Relaxed structures: amorphous SiO2/HfO2 with an oxide layer of 75% Nb and 25% Sm

Each slab has the added oxide between SiO2 below and HfO2 above. Learned potentials melted, quenched and relaxed it. DFT then relaxed only its middle, for up to 12 steps.

A slab (Hf24Nb6O114Si24Sm2), relaxed in r2SCAN:
170
Lattice="10.5 0 0 0 10.5 0 0 0 30" pbc="T T F"
O 0.204 5.249 5.415
O 2.096 7.242 5.549
O 9.776 2.42 5.67
O 7.091 1.838 5.816
O 10 7.893 5.771
O 7.37 8.236 5.754
O 4.869 7.239 5.884
O 8.949 10.359 5.879
Si 0.604 6.722 6.036
Si 8.625 1.405 6.302
Si 10.411 3.842 6.252
O 4.255 3.054 6.42
Si 3.409 7.758 6.393
Si 8.78 8.806 6.352
O 3.461 9.398 6.418
Si 6.324 7.329 6.606
Si 5.748 2.313 6.703
O 1.421 3.504 6.835
O 7.015 5.874 6.795
O 5.224 0.851 7.224
O 9.135 4.276 7.165
Si 2.862 2.906 7.342
Si 3.783 0.12 7.449
O 2.651 1.291 7.411
O 6.499 3.457 7.575
Si 7.624 4.631 7.619
O 0.657 6.54 7.653
O 8.755 1.414 7.945
O 3.221 7.095 7.871
O 8.639 8.682 8.001
O 6.136 8.044 8.07
Si 1.826 6.92 8.695
O 3.176 3.6 8.8
O 3.758 9.966 8.91
Si 7.291 8.768 8.96
O 7.843 4.937 9.183
O 7.026 10.352 9.208
Si 8.142 0.997 9.356
O 1.739 8.328 9.557
O 1.835 5.688 9.698
O 7.43 2.323 9.877
Si 3.002 4.64 10.058
Si 3.025 9.198 10.102
O 7.682 7.851 10.195
O 9.209 0.327 10.381
Si 7.638 3.819 10.445
O 4.263 5.57 10.559
O 4.13 8.196 10.717
O 2.73 10.373 11.213
O 2.381 3.823 11.302
O 8.911 3.72 11.439
O 6.401 3.911 11.486
Si 4.549 6.876 11.545
Si 7.541 7.752 11.791
Si 8.942 10.427 11.942
O 6.087 7.097 12.041
O 4.73 1.921 12.324
O 7.79 9.31 12.259
O 0.308 5.298 12.449
O 8.633 6.773 12.436
O 0.466 2.65 12.511
Si 1.313 4.038 12.491
O 10.354 9.887 12.48
O 8.565 1.326 12.638
Si 9.342 2.747 12.694
Nb 3.458 0.615 12.83
Si 5.583 3.285 12.754
O 4.543 4.506 12.988
O 3.71 6.92 12.959
Si 9.882 6.291 13.368
O 0.36 7.554 13.605
Si 0.548 9.124 13.699
O 2.135 9.444 13.652
O 4.542 9.939 13.781
O 2.157 4.277 13.877
O 2.491 1.631 14.039
O 6.245 3.057 14.177
O 9.143 3.261 14.19
Nb 3.816 5.489 14.389
O 9.383 5.764 14.791
Nb 3.493 8.689 14.971
O 10.483 9.652 15.147
O 2.828 6.965 15.244
O 5.486 5.867 15.3
Nb 2.114 2.961 15.538
Hf 9.314 4.084 15.925
O 3.626 4.208 15.881
O 0.433 1.751 16.045
O 0.819 4.171 16.098
O 4.936 8.388 16.185
Sm 6.005 3.569 16.326
O 2.431 9.512 16.268
Nb 0.677 0.077 16.64
O 8.017 2.493 16.618
O 7.594 8.257 16.622
O 3.025 1.87 16.723
O 7.59 5.31 16.782
Nb 6.32 7.008 16.754
O 9.777 10.287 17.859
O 4.733 6.627 18.13
O 9.629 3.77 18.265
O 1.756 0.199 18.405
O 4.493 3.521 18.423
Sm 3.325 8.754 18.372
O 4.499 0.233 18.46
Hf 8.303 1.931 18.538
O 1.97 6.857 18.509
O 9.593 7.021 18.499
O 7.318 0.09 18.56
O 1.958 3.577 18.602
O 7.089 7.05 18.644
O 7.079 3.589 18.671
Hf 8.388 8.771 18.696
Hf 3.257 1.813 18.809
Hf 3.166 5.226 18.848
Hf 8.425 5.338 18.905
O 9.92 1.735 19.826
Hf 5.836 0.067 20.006
Hf 0.506 3.546 19.974
Hf 0.576 7.066 19.976
Hf 0.592 0.024 20.073
Hf 5.727 3.51 20.131
Hf 5.712 6.997 20.129
O 4.743 8.726 20.097
O 9.877 8.903 20.106
O 4.554 5.293 20.344
O 9.915 5.275 20.306
O 4.632 1.817 20.372
O 1.891 8.822 20.414
O 1.909 1.767 20.487
O 7.176 1.815 20.455
O 1.916 5.29 20.5
O 7.153 5.332 20.528
O 7.232 8.785 20.455
O 0.78 0.048 22.154
O 6.028 0.047 22.155
O 0.779 3.547 22.152
O 6.028 3.548 22.157
O 6.029 7.046 22.153
O 0.778 7.053 22.153
O 3.308 0.052 22.349
O 3.306 7.053 22.346
O 8.557 0.045 22.354
O 8.555 3.544 22.35
O 3.307 3.55 22.35
O 8.556 7.048 22.352
Hf 2.193 1.801 22.637
Hf 7.442 1.794 22.64
Hf 2.193 5.302 22.634
Hf 7.443 5.296 22.639
Hf 2.19 8.802 22.635
Hf 7.442 8.797 22.64
Hf 4.776 0.048 23.74
Hf 10.03 0.046 23.742
Hf 4.779 3.549 23.742
Hf 10.03 3.546 23.737
Hf 10.029 7.049 23.74
Hf 4.776 7.05 23.737
O 0.824 1.8 24.11
O 6.073 1.797 24.114
O 0.825 5.301 24.107
O 6.075 5.301 24.113
O 0.82 8.802 24.109
O 6.067 8.797 24.108
O 3.631 1.801 24.166
O 8.883 1.797 24.167
O 3.633 5.302 24.161
O 8.885 5.296 24.162
O 3.626 8.801 24.165
O 8.878 8.798 24.173

A slab (Hf24Nb6O114Si24Sm2), relaxed in r2SCAN:
170
Lattice="10.5 0 0 0 10.5 0 0 0 30" pbc="T T F"
O 7.592 0.254 5.398
O 5.003 0.852 5.389
O 8.409 8.034 5.403
O 10.147 10.115 5.624
O 2.281 0.068 5.675
O 4.732 4.597 5.838
O 7.334 5.437 5.776
O 6.743 2.852 5.944
Si 8.635 9.6 5.926
Si 6.46 1.243 6.059
O 3.147 2.494 6.142
O 2.041 4.934 6.112
Si 3.574 0.929 6.187
O 9.927 5.965 6.208
Si 8.407 6.592 6.234
Si 6.264 4.363 6.394
Si 3.355 4.049 6.527
Si 0.918 10.482 6.573
Si 0.693 5.272 6.979
O 0.814 1.424 7.295
O 8.428 9.501 7.535
O 0.218 3.897 7.644
O 3.861 0.274 7.662
O 6.341 0.931 7.651
O 7.872 6.981 7.726
O 5.873 8.886 7.842
O 0.94 9.397 7.777
O 6.105 4.55 8.025
O 3.555 4.084 8.152
O 1.153 6.205 8.207
Si 7.405 8.448 8.23
Si 5.293 10.36 8.303
Si 0.314 2.493 8.385
O 9.287 2.164 8.778
Si 4.897 4.13 9.066
Si 0.65 9.375 9.385
O 1.341 2.424 9.65
Si 0.677 6.348 9.759
O 7.524 8.648 9.831
O 10.153 0.036 9.933
O 0.138 7.89 9.862
O 5.474 10.339 9.895
O 5.372 2.914 10.007
O 4.548 5.406 10.094
O 2.106 9.639 10.061
Si 9.176 1.35 10.18
O 10.142 5.209 10.362
O 7.786 0.711 10.601
O 2.016 6.121 10.605
Si 6.867 9.891 10.653
O 3.837 7.91 10.921
Si 3.556 6.309 10.989
Si 1.8 2.35 11.22
O 9.43 2.614 11.22
Si 2.955 9.198 11.341
O 3.367 2.408 11.451
Si 4.97 2.644 11.589
Si 10.135 4.055 11.555
O 1.16 1.023 11.903
O 1.177 3.673 11.917
O 3.943 10.301 11.931
O 6.637 9.395 12.171
O 5.721 1.451 12.352
O 5.243 3.996 12.452
O 3.593 6.084 12.613
O 1.915 9.096 12.66
O 9.531 4.656 12.932
Si 1.166 0.034 13.181
Nb 5.284 10.207 13.263
O 1.005 6.848 13.576
Nb 4.516 5.014 13.917
O 10.3 10.119 13.857
O 4.298 8.771 14.04
O 2.144 0.802 14.233
O 6.116 5.902 14.33
Nb 10.165 5.864 14.287
O 8.809 7.125 14.514
Hf 2.632 7.729 14.493
O 3.731 3.431 14.583
O 4.801 0.875 14.753
O 6.946 10.019 15
O 3.469 6.14 15.21
Nb 3.021 1.86 15.529
Sm 9.082 9.289 15.487
O 0.51 5.406 15.841
Nb 7.2 6.276 15.919
O 8.082 4.692 16.028
O 1.704 8.571 16.061
Nb 6.166 0.819 16.182
O 1.698 2.851 16.258
O 7.604 1.943 16.417
O 4.668 2.17 16.74
O 2.71 0.354 16.877
O 8.233 7.56 16.872
O 5.806 6.042 17.06
Si 1.585 9.718 17.248
O 10.472 10.046 17.382
Hf 1.401 4.421 17.532
O 5.777 0.003 17.741
Hf 7.977 3.486 17.739
O 3.688 4.219 17.872
O 9.922 4.301 17.949
Si 4.577 2.914 18.23
O 4.326 8.236 18.199
Hf 4.226 6.309 18.36
O 6.112 3.265 18.589
O 2.177 5.994 18.679
O 2.134 9.387 18.778
O 8.92 2.119 18.968
Sm 9.197 7.156 18.953
O 8.047 9.238 19.02
Hf 4.173 10.095 18.95
O 7.895 5.183 19.071
O 3.836 1.813 19.198
O 1.37 3.265 19.161
Hf 9.471 0.176 19.467
O 5.136 5.91 20.024
Hf 9.819 3.785 20.059
O 10.336 8.751 20.109
O 10.458 5.729 20.212
O 0.618 0.729 20.406
O 5.336 9.656 20.41
Hf 2.131 2.123 20.72
Hf 1.847 5.375 20.776
Hf 6.878 5.36 20.778
Hf 1.615 9.123 20.802
Hf 7.12 9.141 20.785
O 7.801 7.171 20.981
O 2.986 0.168 21.122
O 8.368 0.144 21.19
O 3.176 3.846 21.234
O 2.546 7.308 21.152
O 8.203 3.874 21.28
O 0.658 3.591 21.433
O 1.795 2.003 22.891
O 7.044 2.006 22.902
O 1.792 5.507 22.895
O 7.04 5.509 22.908
O 1.791 8.998 22.891
O 7.038 9.002 22.904
O 4.324 2.002 23.092
O 9.571 2.004 23.096
O 4.323 5.502 23.089
O 9.569 5.504 23.096
O 4.32 9 23.097
O 9.567 8.999 23.1
Hf 3.21 0.251 23.374
Hf 8.459 0.252 23.386
Hf 3.209 3.751 23.374
Hf 8.456 3.752 23.389
Hf 3.206 7.25 23.377
Hf 8.453 7.252 23.39
Hf 0.549 2 24.479
Hf 5.794 2.001 24.486
Hf 0.543 5.501 24.482
Hf 5.788 5.501 24.489
Hf 0.547 8.998 24.481
Hf 5.792 9 24.489
O 1.842 0.248 24.845
O 1.842 3.747 24.848
O 4.647 0.253 24.908
O 7.089 0.253 24.857
O 9.902 0.252 24.908
O 7.088 3.749 24.863
O 4.645 3.754 24.905
O 9.901 3.754 24.91
O 4.645 7.248 24.908
O 9.9 7.249 24.913
O 1.842 7.253 24.855
O 7.088 7.256 24.868

A slab (Hf24Nb6O114Si24Sm2), relaxed in r2SCAN:
170
Lattice="10.5 0 0 0 10.5 0 0 0 30" pbc="T T F"
O 1.678 7.81 5.278
O 2.26 10.498 5.511
O 1.025 2.388 5.72
O 9.948 6.637 5.743
O 1.518 5.007 5.776
O 4.038 8.484 5.93
O 7.526 5.428 6.049
Si 2.509 8.99 6.036
Si 1.042 6.544 6.059
Si 2.102 1.363 6.386
O 3.497 2.172 6.376
O 5.216 6.1 6.41
O 5.687 0.768 6.536
O 5.747 3.474 6.45
Si 0.705 3.779 6.495
O 9.637 4.157 6.469
Si 9.001 5.64 6.597
Si 6.244 4.941 6.896
Si 4.938 7.596 6.938
Si 4.978 2.168 6.99
O 6.199 8.6 7.21
O 2.074 9.091 7.588
O 1.365 6.654 7.658
Si 6.011 10.142 7.677
O 1.629 1.094 7.934
O 0.963 3.523 8.098
O 8.922 6.267 8.089
O 7.383 0.137 8.345
O 4.189 7.248 8.306
O 9.574 1.588 8.394
O 6.573 4.87 8.503
O 4.911 2.234 8.633
Si 1.471 7.997 8.584
Si 0.591 2.062 8.738
O 4.709 10.22 8.703
O 10.448 8.305 9.011
Si 8.236 1.189 9.213
O 7.369 2.534 9.185
Si 9.213 7.3 9.291
Si 4.63 1.003 9.709
O 7.823 8.063 9.703
Si 6.822 3.903 9.766
Si 3.939 7.265 9.881
O 2.437 7.923 9.916
O 0.827 2.038 10.322
O 3.228 1.02 10.497
O 3.771 5.786 10.461
O 9.702 6.441 10.567
O 5.263 7.866 10.635
O 5.503 3.807 10.697
O 8.01 4.42 10.702
O 8.347 0.727 10.781
O 5.746 0.881 10.879
Si 6.855 7.955 11.02
O 2.87 3.493 11.118
Si 2.181 2.044 11.208
Si 4.138 4.453 11.248
Si 8.674 5.632 11.501
Si 7.053 0.415 11.753
O 7.438 6.673 11.848
O 6.963 9.287 11.942
O 9.574 4.933 12.634
O 1.807 1.679 12.721
O 4.367 4.743 12.824
O 6.964 1.047 13.243
Si 9.91 5.279 14.177
O 6.597 6.037 14.331
O 9.559 6.851 14.37
Nb 4.898 5.269 14.526
Nb 1.455 1.594 14.612
O 10.16 1.872 14.63
O 0.935 4.876 14.576
Sm 5.213 0.218 14.673
O 3.671 1.801 14.771
O 4.242 7.049 14.809
O 1.757 10.345 15.004
O 8.776 4.617 15.107
Sm 7.991 2.504 15.17
O 5.67 3.87 15.482
Nb 7.95 6.834 15.467
O 6.437 8.285 15.682
O 3.345 4.722 15.791
Si 1.718 4.553 15.979
O 1.777 2.922 16.135
Si 4.893 7.863 16.066
O 8.946 8.483 16.13
O 4.096 9.266 16.122
O 5.934 1.513 16.197
Hf 4.151 2.736 16.518
O 7.948 0.417 17.019
Hf 2.223 9.846 16.963
O 7.83 6.172 17.119
O 1.074 5.383 17.196
O 7.983 3.027 17.33
O 4.742 6.924 17.346
O 0.76 0.535 17.39
O 3.474 1.028 17.446
O 1.175 8.11 17.373
Nb 8.326 9.215 17.665
Nb 7.009 1.785 18.183
O 5.281 2.619 18.405
Nb 0.703 6.769 18.537
O 6.949 8.302 18.622
O 3.289 4.316 18.75
O 9.422 7.715 18.71
O 5.968 0.127 19.134
Hf 4.327 6.03 19.062
O 2.609 9.781 19.07
O 9.385 10.108 19.083
O 6.173 5.188 19.167
O 9.685 5.344 19.196
Hf 7.883 6.289 19.244
Hf 0.622 0.78 19.322
O 2.476 6.847 19.282
Hf 4.097 0.931 19.436
O 10.077 2.362 19.573
O 2.246 1.857 19.873
O 7.45 2.429 19.947
O 4.58 7.677 20.326
O 0.686 7.641 20.478
Hf 6.194 9.073 20.52
Hf 2.755 3.642 20.572
Hf 6.043 3.69 20.601
Hf 9.633 3.895 20.585
Hf 2.655 8.517 20.615
Hf 9.481 8.801 20.669
O 4.484 2.399 20.836
O 7.809 7.551 20.822
O 0.96 4.577 21.062
O 7.838 4.839 21.06
O 4.325 4.981 21.067
O 0.759 10.121 21.06
O 4.282 10.075 21.061
O 7.841 10.091 21.16
O 2.604 3.688 22.735
O 6.106 3.688 22.736
O 9.606 3.689 22.738
O 2.606 8.938 22.724
O 6.103 8.94 22.724
O 9.606 8.943 22.722
O 2.604 0.964 22.919
O 6.105 0.964 22.922
O 9.605 0.969 22.92
O 2.606 6.212 22.93
O 6.106 6.212 22.928
O 9.606 6.215 22.918
Hf 0.854 5.097 23.219
Hf 4.355 5.098 23.22
Hf 7.856 5.097 23.22
Hf 0.854 10.349 23.206
Hf 4.354 10.348 23.204
Hf 7.855 10.351 23.205
Hf 2.605 2.43 24.314
Hf 6.105 2.43 24.316
Hf 9.605 2.431 24.318
Hf 2.606 7.686 24.311
Hf 6.106 7.687 24.311
Hf 9.606 7.685 24.305
O 0.855 1.281 24.737
O 4.353 1.281 24.735
O 7.855 1.281 24.738
O 0.856 3.723 24.691
O 4.354 3.723 24.689
O 7.854 3.723 24.692
O 0.851 6.536 24.74
O 4.356 6.536 24.743
O 7.859 6.537 24.74
O 0.854 8.976 24.677
O 4.353 8.977 24.678
O 7.852 8.976 24.674

A slab (Hf24Nb6O114Si24Sm2), relaxed in r2SCAN:
170
Lattice="10.5 0 0 0 10.5 0 0 0 30" pbc="T T F"
O 5.72 2.302 5.331
O 0.426 2.668 5.266
O 3.056 2.138 5.388
O 8.345 2.953 5.419
O 6.562 4.777 5.897
Si 6.883 3.196 6.026
Si 9.728 3.36 6.127
Si 4.426 1.811 6.179
Si 1.737 2.535 6.222
O 4.343 6.039 6.221
O 10.031 4.957 6.252
O 3.531 8.483 6.299
O 1.696 6.511 6.4
O 4.562 0.267 6.556
Si 3.181 6.99 6.801
Si 5.746 5.693 6.946
O 1.871 3.975 6.99
Si 0.891 5.282 7.092
O 1.403 1.349 7.298
O 6.633 6.939 7.434
Si 4.098 9.515 7.422
O 4.299 2.592 7.602
O 6.863 2.815 7.621
O 9.836 2.84 7.681
O 9.449 0.381 8.156
Si 0.095 1.511 8.254
O 5.412 4.876 8.307
O 5.341 8.984 8.311
Si 5.512 3.273 8.421
O 3.284 7.019 8.436
O 7.892 8.933 8.483
O 0.522 5.616 8.63
Si 6.588 8.017 8.638
O 2.936 9.624 8.574
Si 8.508 10.185 9.279
Si 2.649 8.219 9.417
O 0.702 1.92 9.71
O 1.073 7.824 9.736
O 7.568 0.843 9.929
O 5.792 2.774 9.931
Si 0.707 6.251 10.072
O 6.451 7.456 10.127
O 8.423 3.425 10.206
Si 7.244 2.318 10.55
O 9.293 9.455 10.493
O 9.84 5.804 10.833
O 3.373 7.941 10.853
O 1.957 5.699 10.964
O 4.674 5.68 11.046
Si 0.963 1.395 11.204
Si 8.735 4.681 11.22
O 1.318 10.271 11.159
Si 6.098 6.413 11.3
O 7.301 5.387 11.391
Si 3.305 6.425 11.513
Si 10.26 9.979 11.649
O 9.99 1.091 11.908
O 1.947 2.241 12.138
O 7.091 2.322 12.172
O 9.069 4.016 12.663
O 5.945 7.183 12.74
O 10.163 9.034 12.918
O 3.328 6.477 13.137
Si 7.864 3.129 13.37
O 3.903 9.149 13.709
Si 2.203 2.239 13.762
O 3.213 1.034 14.202
O 2.702 3.655 14.235
Nb 4.726 7.551 14.155
O 8.604 2.033 14.342
O 6.983 4.062 14.328
O 0.84 1.758 14.531
O 0.312 6.664 14.498
Nb 10.123 8.287 14.657
Si 3.053 10.047 14.77
O 8.313 8.072 14.872
O 1.525 9.51 15.088
Sm 1.911 5.317 15.315
O 3.576 6.966 15.579
Nb 9.917 2.265 15.669
O 5.875 8.008 15.662
O 10.47 3.964 15.923
O 3.815 9.875 16.218
Sm 7.245 4.542 16.436
O 9.977 8.652 16.612
Hf 7.821 8.154 16.885
O 9.912 0.777 16.965
O 8.285 2.656 16.979
O 4.385 2.862 17.109
O 5.304 5.388 17.23
Hf 1.154 9.6 17.219
O 8.518 6.34 17.27
Hf 4.36 7.93 17.288
O 6.373 0.753 17.381
O 2.718 5.108 17.492
O 2.234 0.84 17.689
Hf 4.352 0.899 17.699
Si 4.128 4.332 17.711
O 2.13 7.914 17.699
Nb 8.105 1.015 18.032
O 6.26 7.721 18.117
O 8.123 9.571 18.473
O 4.269 9.509 18.68
O 7.416 4.613 19.002
O 0.478 4.918 19.018
O 4.041 6.936 19.116
O 0.668 10.025 19.097
Hf 9.177 5.817 19.197
Hf 2.008 6.349 19.228
O 2.252 3.067 19.253
O 4.511 4.335 19.315
Hf 5.928 6.14 19.523
Nb 1.831 1.164 19.645
O 3.95 1.405 19.607
O 0.098 7.294 19.561
O 7.923 1.794 19.662
O 0.138 1.877 20.028
O 7.938 7.081 20.067
Hf 0.75 3.681 20.644
Hf 4.117 8.784 20.593
Hf 7.412 8.979 20.602
Nb 3.884 3.096 20.746
Hf 7.317 3.461 20.733
O 2.313 7.723 20.737
Hf 0.573 8.867 20.7
O 5.714 7.649 20.879
O 9.264 4.568 20.981
O 2.361 4.968 21.031
O 2.266 10.221 21.039
O 5.63 2.481 21.075
O 9.245 9.736 21.134
O 5.804 10.097 21.085
O 6.037 5.019 21.201
O 2.297 2.262 21.451
O 0.549 3.716 22.777
O 4.051 3.716 22.774
O 7.559 3.714 22.777
O 0.548 8.968 22.766
O 4.05 8.968 22.767
O 7.554 8.963 22.769
O 0.548 0.994 22.961
O 4.053 0.994 22.963
O 7.552 0.991 22.958
O 0.547 6.242 22.969
O 4.048 6.241 22.97
O 7.551 6.24 22.969
Hf 2.299 10.38 23.247
Hf 9.3 10.374 23.247
Hf 2.296 5.127 23.259
Hf 5.799 5.129 23.261
Hf 9.299 5.123 23.264
Hf 5.801 10.377 23.25
Hf 0.549 2.459 24.356
Hf 4.052 2.463 24.356
Hf 7.552 2.456 24.356
Hf 0.548 7.715 24.353
Hf 4.047 7.716 24.353
Hf 7.55 7.713 24.355
O 2.301 3.754 24.731
O 5.799 3.755 24.73
O 9.3 3.751 24.739
O 2.296 9.008 24.719
O 5.796 9.009 24.725
O 9.3 9.006 24.725
O 2.3 1.313 24.775
O 5.804 1.312 24.779
O 9.298 1.308 24.777
O 2.296 6.566 24.783
O 5.799 6.569 24.783
O 9.297 6.564 24.786

A slab (Hf24Nb6O114Si24Sm2), relaxed in r2SCAN:
170
Lattice="10.5 0 0 0 10.5 0 0 0 30" pbc="T T F"
O 8.34 2.939 5.346
O 9.342 5.638 5.585
O 2.795 9.296 5.776
O 4.373 0.968 5.934
O 0.444 3.66 5.944
O 0.24 7.899 5.909
Si 9.357 4.074 6.032
O 2.63 5.498 6.05
O 7.881 7.636 6.306
O 5.598 9.187 6.356
O 5.832 3.13 6.474
Si 9.432 7.019 6.452
Si 4.148 9.952 6.481
O 2.979 3.093 6.55
O 5.072 6.774 6.643
Si 1.552 8.604 6.648
Si 1.805 4.212 6.675
Si 4.413 2.364 6.782
Si 7.42 2.819 6.754
Si 6.339 7.835 6.92
Si 3.541 6.37 7.098
O 8.438 3.956 7.43
O 2.469 7.542 7.513
O 0.802 9.751 7.512
O 7.462 1.465 7.687
O 9.897 6.681 7.993
O 1.189 4.68 8.132
O 3.784 10.035 8.073
O 4.423 2.023 8.37
O 3.766 5.393 8.373
O 6.7 7.83 8.498
O 9.77 1.144 8.738
Si 0.62 0.262 8.751
O 1.883 1.278 8.752
Si 3.447 0.871 8.935
Si 0.252 5.694 8.993
Si 8.202 1.289 9.142
O 5.799 4.203 9.63
O 9.526 4.983 9.829
Si 4.453 5.124 9.815
O 7.866 2.653 9.914
Si 6.338 7.508 10.047
O 0.82 9.841 10.047
O 1.163 6.455 10.071
O 7.989 0.191 10.339
O 5.064 6.555 10.265
O 3.836 0.857 10.493
O 7.718 6.899 10.638
Si 6.727 3.44 10.699
O 3.5 4.463 10.921
O 5.867 8.818 10.871
Si 8.653 5.646 11.034
O 5.792 2.468 11.619
O 7.577 4.52 11.636
Si 0.851 9.63 11.637
Si 0.911 6.647 11.665
Si 4.486 1.479 11.829
Si 8.479 0.085 11.926
O 1.396 8.149 11.943
O 9.857 6.186 11.995
O 9.815 9.726 12.085
O 1.721 0.233 12.419
Si 5.902 9.328 12.394
O 4.983 0.158 12.611
O 1.707 5.591 12.588
O 8.659 1.505 12.686
O 7.406 9.73 12.737
O 3.426 2.287 12.775
Nb 3.172 4.279 12.931
O 4.729 4.967 13.401
O 5.415 8.366 13.599
O 8.214 6.256 14.02
O 0.299 2.06 14.145
Si 9.152 2.089 14.155
O 8.852 3.675 14.154
O 0.173 7.405 14.18
Nb 1.809 0.828 14.265
Sm 6.771 4.602 14.313
Sm 0.103 5.183 14.45
O 2.266 4.087 14.573
O 3.016 9.862 14.661
Nb 4.775 9.456 15.082
O 0.503 10.237 15.072
O 5.671 0.502 15.372
O 8.379 1.439 15.416
Si 8.181 6.902 15.49
O 2.804 1.815 15.565
Nb 0.08 8.495 15.623
O 8.607 8.454 15.683
O 1.984 7.416 15.843
O 6.742 6.328 15.995
O 6.186 3.471 16.278
O 9.443 6.136 16.281
O 4.922 8.55 16.62
Hf 6.827 1.613 16.718
Nb 2.185 3.165 16.781
O 1.086 4.837 16.78
O 3.901 5.312 16.879
O 0.689 2.255 17.256
Nb 2.429 6.395 17.255
O 0.382 8.537 17.477
Hf 5.957 5.351 17.616
O 6.104 0.241 18.157
O 7.848 4.922 18.152
O 7.853 2.324 18.291
O 3.183 3.157 18.337
Hf 9.776 5.51 18.252
O 3.376 7.449 18.518
O 3.399 10.271 18.581
O 8.755 0.024 18.651
Hf 4.904 9.014 18.672
Hf 9.832 1.816 18.802
O 6.051 7.04 18.754
O 1.214 6.174 18.907
O 9.016 7.271 18.892
Hf 10.049 9.071 19.226
O 9.856 3.769 19.258
O 5.743 4.367 19.368
O 0.628 0.491 19.516
Hf 7.14 0.453 20.017
Hf 7.627 3.636 19.991
Hf 4.191 3.383 20.155
Hf 7.462 7.311 20.231
O 6.26 9.127 20.195
Hf 2.401 10.439 20.236
Hf 2.433 7.061 20.316
O 1.139 8.633 20.337
O 6.023 2.134 20.352
O 8.691 1.839 20.655
O 3.463 5.259 20.7
O 8.279 5.437 20.721
O 3.627 8.739 20.716
O 3.332 1.694 20.752
O 8.705 8.865 20.768
O 2.167 0.074 22.38
O 7.418 0.073 22.369
O 2.167 3.572 22.379
O 7.419 3.572 22.369
O 2.169 7.071 22.38
O 7.42 7.071 22.369
O 4.693 0.068 22.574
O 9.945 0.067 22.57
O 4.693 3.567 22.574
O 9.946 3.569 22.569
O 4.694 7.067 22.572
O 9.947 7.069 22.567
Hf 3.58 1.818 22.866
Hf 8.832 1.818 22.854
Hf 3.58 5.317 22.866
Hf 8.832 5.318 22.854
Hf 3.581 8.817 22.864
Hf 8.833 8.817 22.854
Hf 0.915 0.067 23.962
Hf 6.169 0.066 23.956
Hf 0.915 3.567 23.962
Hf 6.169 3.567 23.956
Hf 0.915 7.067 23.961
Hf 6.169 7.066 23.955
O 2.21 1.821 24.338
O 7.462 1.82 24.326
O 2.209 5.318 24.337
O 7.462 5.319 24.324
O 2.21 8.82 24.336
O 7.461 8.819 24.323
O 5.023 1.817 24.387
O 10.269 1.818 24.382
O 5.022 5.317 24.387
O 10.268 5.319 24.383
O 5.022 8.816 24.387
O 10.268 8.816 24.384
